Relaxed point defects in Al4SnC4 (P63mc)

Each is one defect in a periodic cell, named by the atoms that it adds and removes. Nearby atoms may have rearranged, and its site needn't be the most stable one. Unless it was free, the lattice is the bulk crystal's, which may come from another functional.

One interstitial Sn atom (Al56C56Sn15, charge +4), loosely relaxed in r2SCAN:
127
Lattice="8.4762 2.9363 0 6.781 -5.8725 0 1.6952 -2.9363 -22.5899" pbc="T T T"
Al 8.497 -6.862 -20.989
Al 11.859 -6.805 -20.983
Al 3.384 -3.909 -20.972
Al 6.778 -3.907 -20.98
Al 10.127 -3.925 -20.982
Al 13.555 -3.911 -20.979
Al 8.462 -0.977 -20.945
C 6.781 -5.869 -20.607
C 5.081 -2.912 -20.617
C 11.844 -2.937 -20.611
C 10.168 -0.004 -20.557
C 10.158 -5.865 -20.55
C 13.558 -5.848 -20.533
C 8.451 -2.931 -20.527
Sn 6.963 -5.971 -18.532
Sn 11.712 -3.07 -18.534
Sn 5.141 -2.726 -18.543
Sn 10.17 -5.879 -18.384
Sn 13.601 -5.83 -18.381
Sn 8.441 -2.926 -18.374
Sn 10.164 -0.032 -18.426
C 3.528 -3.968 -17.656
C 8.53 -6.927 -17.496
C 11.903 -6.771 -17.509
C 6.712 -3.964 -17.494
C 10.102 -3.929 -17.495
C 13.571 -3.816 -17.499
C 8.488 -0.979 -17.496
Al 5.136 -4.911 -17.014
Al 8.409 -6.765 -15.568
Al 10.165 -3.908 -15.561
Al 5.083 -0.942 -15.578
Al 8.422 -0.94 -15.56
Al 13.519 -4.051 -15.501
Sn 3.232 -3.771 -15.543
Al 6.906 -3.789 -15.499
C 6.74 -5.811 -14.643
C 10.137 -5.838 -14.607
C 11.843 -2.952 -14.599
C 8.476 -2.884 -14.6
C 5.133 -2.847 -14.615
C 6.745 0.021 -14.593
C 10.033 0.085 -14.555
Al 5.109 -4.905 -13.562
Al 8.467 -4.86 -13.536
Al 11.791 -4.901 -13.534
Al 15.193 -4.842 -13.534
Al 10.044 -1.975 -13.51
Al 6.748 -1.878 -13.531
Al 3.343 -1.765 -13.5
C 5.058 -4.859 -11.678
C 8.444 -4.859 -11.657
C 11.83 -4.861 -11.66
C 6.746 -1.916 -11.656
C 8.443 1.016 -11.66
C 3.356 -1.914 -11.642
C 10.13 -1.927 -11.647
Al 6.752 -5.838 -11.291
Al 10.137 -5.828 -11.261
Al 5.052 -2.907 -11.31
Al 8.434 -2.908 -11.282
Al 11.839 -2.901 -11.313
Al 6.748 0.039 -11.289
Al 10.14 0.032 -11.3
Al 5.051 -4.863 -9.511
Al 8.437 -4.864 -9.49
Al 11.834 -4.862 -9.5
Al 3.358 -1.931 -9.501
Al 6.741 -1.927 -9.501
Al 10.137 -1.931 -9.503
Al 8.445 1.008 -9.499
C 6.745 -5.846 -9.195
C 10.138 -5.844 -9.185
C 5.052 -2.911 -9.198
C 8.439 -2.909 -9.191
C 11.835 -2.909 -9.203
C 6.748 0.029 -9.194
C 10.138 0.025 -9.196
Sn 6.751 -5.853 -7.015
Sn 5.057 -2.918 -7.018
Sn 8.448 -2.916 -7.012
Sn 11.841 -2.916 -7.021
Sn 3.362 0.019 -7.009
Sn 6.752 0.021 -7.014
Sn 10.143 0.021 -7.017
C 8.442 -4.874 -6.221
C 11.834 -4.871 -6.223
C 3.359 -1.939 -6.222
C 6.748 -1.936 -6.223
C 10.141 -1.937 -6.225
C 13.529 -1.937 -6.222
C 8.444 0.999 -6.222
Al 8.45 -4.885 -4.315
Al 3.36 -1.95 -4.316
Al 6.748 -1.95 -4.317
Al 10.139 -1.945 -4.318
Al 13.53 -1.949 -4.316
Al 5.058 0.989 -4.316
Al 8.446 0.992 -4.316
C 6.759 -5.871 -3.311
C 5.066 -2.932 -3.314
C 8.455 -2.931 -3.315
C 11.848 -2.93 -3.314
C 3.368 0.007 -3.311
C 6.757 0.007 -3.314
C 10.148 0.003 -3.313
Al 6.771 -3.919 -2.385
Al 10.163 -3.903 -2.384
Al 1.684 -0.977 -2.379
Al 5.069 -0.976 -2.383
Al 8.455 -0.974 -2.385
Al 11.854 -0.974 -2.383
Al 6.767 1.961 -2.379
C 6.776 -3.925 -0.46
C 10.167 -3.896 -0.459
C 1.688 -0.978 -0.453
C 5.071 -0.977 -0.458
C 8.448 -0.975 -0.459
C 11.856 -0.971 -0.457
C 6.767 1.959 -0.446
Al 5.082 -2.936 -0.212
Al 8.463 -2.931 -0.218
Al 11.863 -2.922 -0.212
Al 15.245 -2.945 -0.206
Al 3.379 0.018 -0.205
Al 6.757 0.009 -0.218
Al 10.148 -0.002 -0.206
